Relaxed point defects in InN (F-43m)

Each is one defect in a periodic cell, named by the atoms that it adds and removes. Nearby atoms may have rearranged, and its site needn't be the most stable one. Unless it was free, the lattice is the bulk crystal's, which may come from another functional.

In in place of one N atom (In28N26, charge +2), loosely relaxed in r2SCAN:
54
Lattice="-7.4985 0 7.4985 0 7.4985 7.4985 -7.4985 7.4985 0" pbc="T T T"
In -7.187 7.764 2.169
In -5.004 2.496 2.511
In -2.492 4.987 2.531
N -6.275 6.276 3.732
N -8.677 8.737 3.691
N -3.749 3.741 3.767
In -4.99 0.02 4.986
In -7.492 2.51 4.981
In -10.008 4.996 5.011
In -4.992 4.987 5.021
In -2.53 7.479 4.997
In -9.994 9.998 5.009
In -4.998 10.002 5.009
In -7.513 12.461 4.985
In -7.492 7.502 5.15
N -8.77 6.246 6.248
N -6.275 3.76 6.253
N -3.752 6.245 6.274
N -11.259 8.754 6.273
N -6.226 8.771 6.277
N -8.746 11.239 6.267
In -4.954 2.593 7.436
In -7.501 5.044 7.484
In -2.523 4.968 7.492
In -9.969 7.509 7.49
In -5.007 7.503 7.513
In -7.492 9.989 7.515
In -2.53 10.023 7.492
In -4.981 12.473 7.497
N -8.821 3.842 8.673
N -11.148 6.167 8.678
N -3.77 8.778 8.736
N -6.224 11.23 8.739
N -6.253 6.257 8.76
N -8.742 8.746 8.762
N -11.248 11.249 8.785
N -8.714 13.785 8.792
In -7.558 2.876 9.992
In -4.991 5.043 10.002
In -7.5 7.498 10.007
In -2.651 7.526 10.012
In -9.969 9.997 10.001
In -7.482 12.336 10.021
In -12.112 7.35 10.067
N -8.749 6.248 11.273
N -6.254 8.748 11.257
N -11.207 8.781 11.281
N -8.769 11.239 11.274
N -13.7 11.297 11.278
N -11.25 13.748 11.274
N -8.812 8.804 13.694
N -11.256 11.246 13.731
N -13.687 13.68 13.684
In -7.678 7.31 14.553

In in place of one N atom (In28N26, charge +4), loosely relaxed in r2SCAN:
54
Lattice="-7.4985 0 7.4985 0 7.4985 7.4985 -7.4985 7.4985 0" pbc="T T T"
In -7.233 7.767 2.23
In -2.501 4.999 2.505
N -3.751 3.744 3.74
N -6.294 6.313 3.689
N -8.685 8.698 3.691
In -2.509 2.517 5.003
In -4.978 4.992 5
In -0.014 4.998 5.005
In -2.502 7.487 5.004
In -4.997 10.003 5.034
In -7.496 7.495 5.179
N -6.263 3.761 6.239
N -11.235 8.726 6.24
N -8.767 6.224 6.253
N -3.757 6.254 6.256
N -6.231 8.765 6.274
N -8.744 11.238 6.257
In -4.853 2.641 7.356
In -7.487 5.03 7.489
In -2.511 4.988 7.479
In -9.963 7.502 7.489
In -5.011 7.498 7.512
In -7.5 9.984 7.512
In -2.534 10.008 7.489
In -4.991 12.461 7.489
N -8.795 3.804 8.68
N -11.194 6.199 8.68
N -3.769 8.77 8.729
N -6.227 11.225 8.729
N -6.253 6.246 8.755
N -8.752 8.742 8.754
N -11.24 11.254 8.775
N -8.7 13.794 8.787
In -4.997 5.03 9.994
In -7.497 7.499 9.996
In -2.684 7.491 9.994
In -9.964 10.001 9.995
In -5.012 9.983 9.995
In -7.501 12.315 9.995
In -7.676 2.934 10.167
In -12.065 7.331 10.157
N -8.753 6.246 11.254
N -6.251 8.742 11.25
N -11.202 8.807 11.299
N -8.766 11.238 11.271
N -13.692 11.294 11.299
N -11.255 13.723 11.271
In -4.992 7.502 12.465
In -7.487 10.004 12.465
In -10.007 12.485 12.503
N -8.798 8.812 13.697
N -11.247 11.249 13.741
N -13.685 13.695 13.697
In -7.653 7.345 14.573

In in place of one N atom (In28N26, charge -2), relaxed in r2SCAN:
54
Lattice="-7.4985 0 7.4985 0 7.4985 7.4985 -7.4985 7.4985 0" pbc="T T T"
In -2.492 2.496 0.009
In -7.495 5.019 2.503
In -0.155 2.576 2.705
In -4.829 7.419 2.716
N -3.741 3.762 3.729
N -6.264 6.22 3.797
N -8.814 8.682 3.829
In -7.49 2.498 5.029
In -2.477 2.525 4.954
In -9.995 5.002 5.025
In -4.995 5.007 4.968
In -12.502 7.504 5.028
In -7.503 7.476 5.026
N -11.117 8.725 6.137
N -6.238 3.819 6.188
N -3.756 6.252 6.234
N -8.737 11.247 6.232
N -8.74 6.231 6.298
N -6.246 8.751 6.26
In -4.714 2.7 7.278
In -0.282 7.301 7.277
In -12.514 5.042 7.52
In -7.479 4.963 7.518
In -2.496 5 7.458
In -10.003 7.508 7.508
In -4.998 7.496 7.499
In -7.495 10.005 7.498
In -13.737 8.74 8.585
N -8.764 3.753 8.76
N -11.223 6.246 8.762
N -6.241 6.248 8.758
N -3.75 8.737 8.761
N -8.743 8.764 8.762
N -11.153 11.344 8.776
N -6.253 11.252 8.758
N -8.84 13.654 8.776
In -9.994 4.998 9.962
In -7.492 7.504 9.995
In -9.982 10.031 10.013
In -5.003 9.996 9.996
In -12.496 12.483 10.001
In -10.01 14.969 10.011
N -8.751 6.238 11.227
N -11.174 8.819 11.333
N -6.247 8.75 11.257
N -13.726 11.277 11.291
N -8.726 11.266 11.275
N -11.265 13.734 11.274
In -7.496 4.99 12.463
In -10.013 7.475 12.457
In -12.487 10.027 12.525
N -8.873 8.776 13.638
N -13.754 13.68 13.683
N -11.252 11.273 13.796

In in place of one N atom (In28N26, charge +3, atomic moments summing to 0.7 μB), loosely relaxed in r2SCAN:
54
Lattice="-7.4985 0 7.4985 0 7.4985 7.4985 -7.4985 7.4985 0" pbc="T T T"
In -7.215 7.769 2.213
In -2.5 4.997 2.516
N -6.288 6.295 3.712
N -8.69 8.711 3.702
N -3.75 3.744 3.753
In -2.503 2.51 5.006
In -4.984 4.992 5.008
In -0.016 4.984 4.996
In -2.514 7.484 4.998
In -4.998 10.002 5.02
In -7.496 7.496 5.172
N -6.265 3.759 6.246
N -8.768 6.229 6.253
N -3.753 6.251 6.263
N -11.242 8.735 6.252
N -6.228 8.769 6.275
N -8.746 11.24 6.262
In -4.9 2.609 7.393
In -7.491 5.034 7.488
In -2.516 4.981 7.485
In -9.965 7.503 7.49
In -5.007 7.502 7.511
In -7.496 9.988 7.512
In -2.531 10.016 7.491
In -4.986 12.467 7.492
N -8.81 3.825 8.677
N -11.175 6.185 8.678
N -3.768 8.774 8.732
N -6.225 11.227 8.733
N -6.251 6.252 8.756
N -8.746 8.744 8.756
N -11.244 11.251 8.777
N -8.703 13.791 8.789
In -4.996 5.032 9.996
In -7.497 7.499 9.999
In -2.668 7.506 10.003
In -9.965 9.999 9.996
In -5.007 9.989 10.002
In -7.49 12.326 10.007
In -7.628 2.9 10.089
In -12.095 7.348 10.108
N -8.751 6.248 11.26
N -6.251 8.745 11.252
N -11.203 8.795 11.289
N -8.766 11.238 11.271
N -13.699 11.296 11.289
N -11.254 13.731 11.271
In -4.99 7.508 12.472
In -7.487 10.007 12.472
In -10.007 12.488 12.506
N -8.804 8.809 13.693
N -11.252 11.246 13.736
N -13.687 13.689 13.69
In -7.658 7.337 14.568

In in place of one N atom (In28N26, charge -1, atomic moments summing to 0.7 μB), relaxed in r2SCAN:
54
Lattice="-7.4985 0 7.4985 0 7.4985 7.4985 -7.4985 7.4985 0" pbc="T T T"
In -2.483 2.503 0.026
In -4.998 5.022 0.029
In -4.999 2.499 2.504
In -7.499 5.001 2.509
In -9.997 7.496 2.508
In -0.106 2.611 2.717
In -4.885 7.387 2.723
N -3.738 3.758 3.745
N -6.294 6.208 3.818
N -8.784 8.7 3.814
In -7.498 2.504 5.009
In -2.466 2.515 4.96
In -9.996 5.001 5.023
In -4.982 5.027 4.963
In -0.01 4.972 4.963
In -12.493 7.497 5.01
In -7.514 7.48 5.046
In -2.525 7.485 4.961
In -4.979 10.02 5.046
N -6.269 3.853 6.162
N -11.137 8.725 6.159
N -8.757 6.236 6.3
N -3.75 6.254 6.252
N -6.247 8.75 6.268
N -8.742 11.245 6.252
In -4.742 2.751 7.187
In -0.252 7.252 7.187
In -7.494 4.981 7.526
In -2.496 5 7.479
In -10.01 7.499 7.526
In -4.999 7.501 7.51
In -7.494 9.998 7.511
In -13.74 8.747 8.554
N -8.75 3.754 8.776
N -11.238 6.246 8.778
N -6.241 6.249 8.763
N -3.747 8.745 8.763
N -8.746 8.756 8.764
N -11.194 11.301 8.757
N -6.251 11.251 8.764
N -8.796 13.698 8.757
In -9.994 5 9.971
In -7.494 7.502 10.003
In -9.995 10.003 10.008
In -12.493 12.499 10.007
N -8.753 6.242 11.244
N -6.246 8.75 11.261
N -11.205 8.798 11.316
N -13.696 11.289 11.315
N -8.752 11.256 11.258
N -11.24 13.743 11.257
N -8.853 8.776 13.658
N -13.722 13.646 13.661
N -11.235 11.265 13.798
